Relaxed structures: Fm-3m TiN(100) on P63/mmc Ti3Al(10-10)

6 cells of TiN(100) on 2 of Ti3Al(10-10), with [011] along [1-210]; the film is strained by +3.0% and −4.1% in the plane and +0.3% along its normal. The learned potential PET-MAD placed the film on the substrate, for up to three pairs of terminations. DFT then relaxed up to 6 Å on each side of the interface, with the rest of the substrate held and the rest of the film rigid, and the same atoms of each slab alone.

The interface (12 Al, 36 N and 72 Ti atoms), relaxed in r2SCAN+rVV10:
120
Lattice="0 5.7405 0 -9.2475 0 0 0 0 40.32" pbc="T T F"
Ti -5.784 1.369 7.279
Ti -1.16 1.369 7.279
Ti -5.783 4.375 7.276
Ti -1.16 4.375 7.276
Al -8.095 2.872 7.937
Al -3.471 2.872 7.937
Ti -8.093 0.001 8.061
Ti -3.469 0.001 8.061
Ti -5.781 2.871 9.578
Ti -1.157 2.871 9.578
Al -5.783 0.002 9.671
Al -1.159 0.002 9.671
Ti -8.093 1.414 10.435
Ti -3.469 1.414 10.435
Ti -8.094 4.33 10.435
Ti -3.47 4.33 10.435
Ti -5.78 1.405 12.133
Ti -1.156 1.405 12.133
Ti -5.78 4.335 12.133
Ti -1.156 4.335 12.133
Al -8.092 0 12.944
Al -3.468 0 12.944
Ti -8.092 2.87 12.979
Ti -3.468 2.87 12.979
Ti -5.78 0 14.567
Ti -1.156 0 14.567
Al -5.78 2.87 14.601
Al -1.156 2.87 14.601
Ti -8.092 1.465 15.413
Ti -3.468 1.465 15.413
Ti -8.092 4.276 15.413
Ti -3.468 4.276 15.413
Ti -5.776 1.465 17.03
Ti -5.776 4.274 17.03
Ti -1.152 1.467 17.167
Ti -1.152 4.273 17.167
Ti -8.077 0 17.941
Ti -3.474 0 17.94
Al -8.128 2.87 17.93
Al -3.423 2.87 17.929
Ti -5.774 2.87 19.311
Al -5.774 0 19.392
Al -1.152 0 19.642
Ti -1.151 2.87 19.815
Ti -7.754 1.441 20.404
Ti -3.792 1.441 20.402
Ti -7.754 4.298 20.404
Ti -3.792 4.298 20.402
Ti -5.771 2.87 22.328
Ti -5.771 5.74 22.344
N -7.37 1.435 22.389
N -4.17 1.435 22.388
N -7.37 4.304 22.389
N -4.17 4.304 22.388
N -1.145 1.455 22.476
N -1.145 4.284 22.477
Ti -8.967 -0.001 22.582
Ti -2.571 -0.001 22.579
Ti -8.942 2.87 22.6
Ti -2.598 2.87 22.599
Ti -7.283 1.431 24.502
Ti -4.256 1.431 24.501
N -5.77 2.87 24.488
Ti -7.283 4.308 24.502
Ti -4.256 4.308 24.501
N -5.77 5.74 24.493
N -8.836 -0.001 24.595
Ti -1.147 1.433 24.627
N -8.838 2.87 24.607
N -2.702 2.87 24.606
Ti -1.147 4.307 24.627
N -2.703 5.74 24.594
N -7.301 1.435 26.671
N -4.237 1.435 26.671
N -1.146 1.436 26.715
Ti -8.835 2.869 26.665
Ti -5.769 2.869 26.669
Ti -2.704 2.87 26.665
N -7.301 4.304 26.671
N -4.237 4.304 26.671
N -1.145 4.303 26.715
Ti -8.835 5.74 26.659
Ti -5.769 5.739 26.663
Ti -2.704 5.739 26.658
Ti -7.312 1.435 28.802
Ti -4.229 1.435 28.802
Ti -1.147 1.435 28.802
N -8.851 2.869 28.775
N -5.768 2.869 28.775
N -2.686 2.869 28.775
Ti -7.312 4.305 28.802
Ti -4.229 4.305 28.802
Ti -1.147 4.305 28.802
N -8.851 5.739 28.775
N -5.768 5.739 28.775
N -2.686 5.739 28.775
N -7.309 1.434 30.906
N -4.226 1.434 30.906
N -1.144 1.434 30.906
Ti -8.852 2.869 30.887
Ti -5.77 2.869 30.887
Ti -2.687 2.869 30.887
N -7.309 4.304 30.906
N -4.226 4.304 30.906
N -1.144 4.304 30.906
Ti -8.852 5.739 30.887
Ti -5.77 5.739 30.887
Ti -2.687 5.739 30.887
Ti -7.309 1.433 32.891
Ti -4.226 1.433 32.891
Ti -1.144 1.433 32.891
Ti -7.309 4.303 32.891
Ti -4.226 4.303 32.891
Ti -1.144 4.303 32.891
N -8.848 0 33.075
N -5.766 0 33.075
N -2.684 0 33.075
N -8.848 2.87 33.075
N -5.766 2.87 33.075
N -2.684 2.87 33.075

The strained slab of Fm-3m TiN(100) alone (36 N and 36 Ti atoms), relaxed in r2SCAN+rVV10:
72
Lattice="0 5.7405 0 -9.2475 0 0 0 0 24" pbc="T T F"
N -7.305 1.434 6.671
N -4.223 1.435 6.671
N -1.14 1.435 6.671
N -7.305 4.305 6.671
N -4.223 4.305 6.671
N -1.14 4.305 6.671
Ti -8.847 0 6.845
Ti -5.764 0 6.845
Ti -8.846 2.87 6.845
Ti -5.764 2.87 6.845
Ti -2.682 2.869 6.845
Ti -2.682 5.74 6.845
N -8.847 0 8.82
N -5.764 0 8.82
N -2.682 0 8.82
N -8.847 2.87 8.82
N -5.764 2.87 8.82
N -2.682 2.87 8.82
Ti -7.306 1.435 8.854
Ti -4.223 1.435 8.854
Ti -1.141 1.435 8.854
Ti -7.305 4.305 8.853
Ti -4.223 4.305 8.854
Ti -1.141 4.305 8.854
Ti -8.847 0 10.912
Ti -5.764 0 10.911
Ti -2.682 0 10.911
Ti -8.846 2.87 10.911
Ti -5.764 2.87 10.911
Ti -2.681 2.87 10.911
N -7.305 1.435 10.971
N -4.222 1.435 10.971
N -1.14 1.435 10.971
N -7.305 4.305 10.971
N -4.222 4.305 10.971
N -1.14 4.305 10.971
N -8.845 0 13.045
N -5.763 0 13.045
N -2.68 0 13.045
N -8.845 2.87 13.045
N -5.763 2.87 13.045
N -2.68 2.87 13.045
Ti -7.306 1.436 13.073
Ti -4.224 1.436 13.073
Ti -1.141 1.436 13.073
Ti -7.306 4.306 13.073
Ti -4.224 4.306 13.073
Ti -1.141 4.306 13.073
N -7.304 1.434 15.177
N -4.221 1.434 15.177
N -1.139 1.434 15.177
Ti -8.847 2.869 15.158
Ti -5.764 2.869 15.158
Ti -2.682 2.869 15.158
N -7.304 4.305 15.177
N -4.221 4.305 15.177
N -1.139 4.305 15.177
Ti -8.847 5.74 15.158
Ti -5.764 5.74 15.158
Ti -2.682 5.74 15.158
Ti -7.304 1.434 17.161
Ti -4.221 1.434 17.161
Ti -1.139 1.434 17.161
Ti -7.304 4.304 17.161
Ti -4.221 4.304 17.161
Ti -1.139 4.304 17.161
N -8.843 0 17.346
N -5.761 0 17.346
N -2.678 0 17.346
N -8.843 2.871 17.346
N -5.761 2.871 17.346
N -2.678 2.871 17.346

The interface (12 Al, 36 N and 72 Ti atoms), relaxed in r2SCAN+rVV10:
120
Lattice="0 5.7405 0 -9.2475 0 0 0 0 40.32" pbc="T T F"
Ti -5.781 0.005 7.253
Ti -1.157 0.005 7.253
Al -5.782 2.874 7.291
Al -1.158 2.874 7.291
Ti -8.093 1.465 8.106
Ti -3.47 1.465 8.106
Ti -8.086 4.28 8.106
Ti -3.463 4.28 8.106
Ti -5.782 1.438 9.742
Ti -1.159 1.438 9.742
Ti -5.779 4.302 9.743
Ti -1.155 4.302 9.743
Ti -8.091 0.003 10.601
Ti -3.468 0.003 10.601
Al -8.096 2.872 10.575
Al -3.472 2.872 10.575
Al -5.78 0 12.22
Al -1.156 0 12.22
Ti -5.78 2.87 12.185
Ti -1.156 2.87 12.185
Ti -8.092 1.405 13.031
Ti -3.468 1.405 13.031
Ti -8.092 4.335 13.031
Ti -3.468 4.335 13.031
Ti -5.78 1.405 14.723
Ti -1.156 1.405 14.723
Ti -5.78 4.335 14.723
Ti -1.156 4.335 14.723
Al -8.092 0 15.534
Al -3.468 0 15.534
Ti -8.092 2.87 15.569
Ti -3.468 2.87 15.569
Ti -5.78 0.001 17.059
Al -5.779 2.872 17.055
Ti -1.155 0.002 17.262
Al -1.155 2.872 17.322
Ti -8.108 1.476 18.018
Ti -3.449 1.476 18.017
Ti -8.109 4.267 18.018
Ti -3.449 4.267 18.017
Ti -5.777 1.48 19.349
Ti -5.777 4.268 19.348
Ti -1.153 1.47 20.062
Ti -1.153 4.281 20.061
Ti -7.713 0.004 20.455
Ti -3.84 0.004 20.455
Al -7.791 2.874 20.485
Al -3.762 2.874 20.484
N -1.151 0.006 22.217
Ti -5.776 1.467 22.342
N -1.152 2.876 22.259
Ti -5.776 4.285 22.344
N -7.367 0.006 22.442
N -4.184 0.006 22.442
N -7.385 2.876 22.468
N -4.167 2.876 22.468
Ti -8.914 1.457 22.607
Ti -2.637 1.457 22.607
Ti -8.914 4.295 22.607
Ti -2.637 4.295 22.607
Ti -7.287 0.006 24.536
Ti -4.264 0.006 24.536
N -5.775 1.437 24.519
N -5.775 4.315 24.519
Ti -1.152 0.006 24.592
N -8.848 1.435 24.611
N -2.702 1.435 24.611
Ti -7.288 2.876 24.561
Ti -4.263 2.876 24.561
Ti -1.152 2.876 24.583
N -8.848 4.317 24.611
N -2.703 4.317 24.611
N -7.309 0.006 26.695
N -4.241 0.006 26.695
N -1.151 0.006 26.702
Ti -8.846 1.442 26.665
Ti -5.775 1.444 26.686
Ti -2.704 1.442 26.665
N -7.308 2.876 26.694
N -4.242 2.876 26.694
N -1.151 2.876 26.704
Ti -8.846 4.311 26.665
Ti -5.775 4.308 26.686
Ti -2.704 4.311 26.665
Ti -7.317 0.007 28.814
Ti -4.235 0.007 28.814
Ti -1.152 0.007 28.814
N -8.856 1.441 28.787
N -5.774 1.441 28.787
N -2.691 1.441 28.787
Ti -7.317 2.877 28.814
Ti -4.235 2.877 28.814
Ti -1.152 2.877 28.814
N -8.856 4.311 28.787
N -5.774 4.311 28.787
N -2.691 4.311 28.787
N -7.314 0.005 30.918
N -4.232 0.005 30.918
N -1.149 0.005 30.918
Ti -8.858 1.44 30.899
Ti -5.775 1.44 30.899
Ti -2.693 1.44 30.899
N -7.314 2.876 30.918
N -4.232 2.876 30.918
N -1.149 2.876 30.918
Ti -8.858 4.311 30.899
Ti -5.775 4.311 30.899
Ti -2.693 4.311 30.899
Ti -7.314 0.005 32.903
Ti -4.232 0.005 32.903
Ti -1.149 0.005 32.903
Ti -7.314 2.875 32.903
Ti -4.232 2.875 32.903
Ti -1.149 2.875 32.903
N -8.854 1.441 33.087
N -5.771 1.441 33.087
N -2.689 1.441 33.087
N -8.854 4.312 33.087
N -5.771 4.312 33.087
N -2.689 4.312 33.087
